Relaxed crystal structures

LiV2O4 (Fd-3m), relaxed in r2SCAN:
{"group": "Fd-3m", "origin": 2, "cell": {"a": 8.21}, "sites": [["Li", "8a", 0.125, 0.125, 0.125], ["V", "16d", 0.5, 0.5, 0.5], ["O", "32e", 0.2604, 0.2604, 0.2604]]}

CaV2O4 (I41/a), relaxed in r2SCAN:
{"group": "I4_1/a", "origin": 2, "cell": {"a": 6.607, "c": 7.298}, "sites": [["Ca", "4a", 0, 0.25, 0.125], ["V", "8d", 0, 0, 0.5], ["O", "16f", 0.0088, 0.5613, 0.233]]}

CaGa2O4 (Fd-3m), no spin, relaxed in r2SCAN:
{"group": "Fd-3m", "origin": 2, "cell": {"a": 8.688}, "sites": [["Ca", "8a", 0.125, 0.125, 0.125], ["Ga", "16d", 0.5, 0.5, 0.5], ["O", "32e", 0.2685, 0.2685, 0.2685]]}

NaVO2 (I41/a), relaxed in r2SCAN:
{"group": "I4_1/a", "origin": 2, "cell": {"a": 6.171, "c": 8.579}, "sites": [["Na", "8c", 0, 0, 0], ["V", "8d", 0, 0, 0.5], ["O", "16f", 0.0092, 0.5278, 0.2657]]}

Li3V2O5 (C2/m), relaxed in r2SCAN:
{"group": "C2/m", "cell": {"a": 5.038, "b": 14.209, "c": 4.999, "beta": 110.44}, "sites": [["V", "4g", 0, 0.1009, 0], ["V", "4h", 0, 0.2048, 0.5], ["Li", "4h", 0, 0.4088, 0.5], ["Li", "4g", 0, 0.3048, 0], ["Li", "2c", 0, 0, 0.5], ["Li", "2b", 0, 0.5, 0], ["O", "4i", 0.2344, 0, 0.2268], ["O", "8j", 0.2201, 0.1053, 0.7582], ["O", "8j", 0.2512, 0.1986, 0.2537]]}

Li5V3O8 (F222), relaxed in r2SCAN:
{"group": "F222", "cell": {"a": 8.079, "b": 11.488, "c": 5.775}, "sites": [["V", "4a", 0, 0, 0], ["V", "8i", 0.25, 0.1251, 0.25], ["Li", "4b", 0, 0, 0.5], ["Li", "8i", 0.25, 0.6351, 0.25], ["Li", "8f", 0, 0.2549, 0], ["O", "8e", 0.2455, 0, 0], ["O", "16k", 0.0149, 0.1195, 0.2404], ["O", "8h", 0.25, 0.25, 0.0202]]}

LiVO2 (C2/m), relaxed in r2SCAN:
{"group": "C2/m", "cell": {"a": 5.037, "b": 2.873, "c": 5.164, "beta": 109.83}, "sites": [["Li", "2a", 0, 0, 0], ["V", "2d", 0, 0.5, 0.5], ["O", "4i", 0.2412, 0, 0.7333]]}

LiVO2 (Cm), no spin, relaxed in r2SCAN:
{"group": "Cm", "cell": {"a": 4.842, "b": 8.377, "c": 5.212, "beta": 107.98}, "sites": [["V", "2a", 0.036, 0, 0], ["V", "4b", 0.4641, 0.1433, -0.0018], ["Li", "2a", 0.5072, 0, 0.5168], ["Li", "4b", -0.0142, 0.1696, 0.4958], ["O", "2a", 0.2283, 0, 0.7209], ["O", "4b", 0.2492, 0.3338, 0.7822], ["O", "2a", 0.7343, 0, 0.236], ["O", "4b", 0.7332, 0.3314, 0.2355]]}

Li3V2O5 (P-1), relaxed in r2SCAN:
{"group": "P-1", "cell": {"a": 5.02, "b": 5.767, "c": 6.386, "alpha": 77.36, "beta": 74.99, "gamma": 73.32}, "sites": [["V", "2i", 0.0099, 0.2634, -0.0055], ["V", "2i", 0.2108, 0.0443, 0.5875], ["Li", "2i", 0.2128, 0.5424, 0.5837], ["Li", "2i", 0.5963, 0.6359, 0.7991], ["Li", "2i", 0.5996, 0.1563, 0.8083], ["O", "2i", 0.2732, 0.9506, 0.8962], ["O", "2i", 0.2857, 0.4427, 0.9111], ["O", "2i", 0.0739, 0.6751, 0.2918], ["O", "2i", 0.0926, 0.1504, 0.3042], ["O", "2i", 0.5095, 0.2342, 0.496]]}

V2O3 (R-3c), relaxed in r2SCAN:
{"group": "R-3c", "cell": {"a": 4.949, "c": 14.031}, "sites": [["V", "12c", 0, 0, 0.3458], ["O", "18e", 0.3131, 0, 0.25]]}
